Relaxed point defects in Sr2AlTaO6 (Fm-3m)

Each is one defect in a periodic cell, named by the atoms that it adds and removes. Nearby atoms may have rearranged, and its site needn't be the most stable one. Unless it was free, the lattice is the bulk crystal's, which may come from another functional.

Na in place of one Sr atom (Al6NaO36Sr11Ta6, charge -1), loosely relaxed in r2SCAN:
60
Lattice="7.7868 3.8934 -3.8934 3.8934 -7.7868 -3.8934 -3.8934 -3.8934 -7.7868" pbc="T T T"
Sr 5.858 -5.835 -13.635
O 5.809 -7.89 -11.746
Al 3.891 -7.792 -11.677
O 7.656 -5.8 -11.706
Ta 3.893 -3.893 -11.685
O 3.777 -1.911 -11.736
O 1.985 -7.653 -11.644
O 4.009 -5.873 -11.646
O 5.871 -3.779 -11.62
O 3.973 -7.804 -9.779
O 0.057 -3.933 -9.77
O 7.843 -3.929 -9.772
O 3.927 -0.061 -9.779
Na 1.939 -9.742 -9.746
O -0.08 -7.722 -9.695
Sr 5.841 -5.854 -9.73
Sr 1.926 -5.846 -9.724
O 3.829 -3.854 -9.701
Sr 1.946 -1.952 -9.722
Sr 5.831 -1.927 -9.74
O -1.99 -4.016 -7.868
O -0.095 -1.905 -7.853
O 1.903 -7.88 -7.841
Al 0.003 -7.787 -7.797
Ta 3.862 -7.811 -7.819
O 7.891 -5.879 -7.75
O 3.784 -5.806 -7.835
O 5.801 -3.997 -7.848
Ta -0.029 -3.864 -7.764
Al 3.885 -3.895 -7.785
Ta 7.781 -3.895 -7.79
O 7.683 -1.914 -7.837
Ta 3.916 0.024 -7.816
O 0.1 -5.867 -7.74
O 1.974 -3.789 -7.73
O 9.762 -3.789 -7.738
O 3.993 -1.982 -7.746
O 5.878 0.082 -7.715
Sr 1.956 -5.829 -5.851
O 3.95 -3.937 -5.875
O 7.846 -0.044 -5.88
Sr 5.834 1.947 -5.868
O 3.826 -7.745 -5.814
Sr 5.822 -5.856 -5.839
O -0.049 -3.866 -5.802
O 7.734 -3.851 -5.811
Sr 5.826 -1.95 -5.846
Sr 1.943 -1.944 -5.844
O 3.831 0.036 -5.811
O 1.917 -4.001 -3.955
O 5.804 -0.11 -3.958
Al 3.895 -7.781 -3.897
O 3.99 -5.879 -3.858
Al -0.002 -3.884 -3.906
Ta 3.92 -3.92 -3.871
O 3.784 -1.917 -3.941
Al 3.885 -0.007 -3.897
O 0.12 -1.986 -3.832
O 1.973 0.103 -3.836
Sr 1.957 -1.941 -1.959

Na in place of one Sr atom (Al6NaO36Sr11Ta6, charge +1), loosely relaxed in r2SCAN:
60
Lattice="7.7868 3.8934 -3.8934 3.8934 -7.7868 -3.8934 -3.8934 -3.8934 -7.7868" pbc="T T T"
Sr 5.776 -5.864 -13.556
O 3.75 -1.984 -11.759
Al 3.953 -7.836 -11.68
O 5.807 -7.828 -11.745
O 7.703 -5.8 -11.736
Ta 3.835 -3.97 -11.681
Al 7.753 -3.908 -11.704
Al 3.865 -0.205 -11.693
O 1.991 -7.74 -11.612
O 3.848 -5.953 -11.633
O 5.818 -3.896 -11.62
O 1.283 -9.08 -11.465
O 3.962 -7.859 -9.77
O 0.007 -3.945 -9.775
O 7.822 -3.94 -9.78
O 3.902 0.007 -9.837
O -0.172 -7.683 -9.721
Sr 1.905 -5.825 -9.657
Sr 5.837 -5.85 -9.724
O 3.816 -3.885 -9.705
Sr 1.927 -1.999 -9.71
Sr 5.817 -1.977 -9.742
Na 2.064 -9.852 -9.482
O 3.829 -5.821 -7.85
O 0.003 -1.914 -7.886
O 7.654 -1.913 -7.86
O 1.897 -7.837 -7.838
Ta 3.867 -7.811 -7.821
O 7.903 -5.855 -7.761
O -2.048 -3.979 -7.847
O 5.805 -3.967 -7.827
Ta -0.074 -3.86 -7.764
Al 3.868 -3.915 -7.794
Ta 7.795 -3.868 -7.802
O 9.819 -3.668 -7.763
O 3.924 -1.989 -7.769
Ta 3.906 0.03 -7.84
Al 7.742 -0.017 -7.795
O -0.008 -5.879 -7.742
O 1.948 -3.883 -7.747
O 5.861 0.051 -7.741
Sr 5.865 -5.867 -5.962
Sr 1.867 -5.865 -5.949
Sr 1.889 -1.903 -5.933
Sr 5.814 -1.933 -5.925
O 7.812 -0.104 -5.879
Sr 5.79 1.922 -5.89
O 3.851 -7.656 -5.761
O 3.905 -3.988 -5.836
O 7.751 -3.853 -5.819
O -0.046 -3.839 -5.802
O 3.838 0.043 -5.838
O 1.897 -4.128 -3.953
O 3.777 -1.89 -3.981
Ta 3.742 -3.754 -3.879
O 5.762 -0.113 -3.948
Al 3.878 0.034 -3.912
O 1.976 0.07 -3.865
O 0.105 -2.001 -3.78
Sr 1.896 -1.911 -1.886
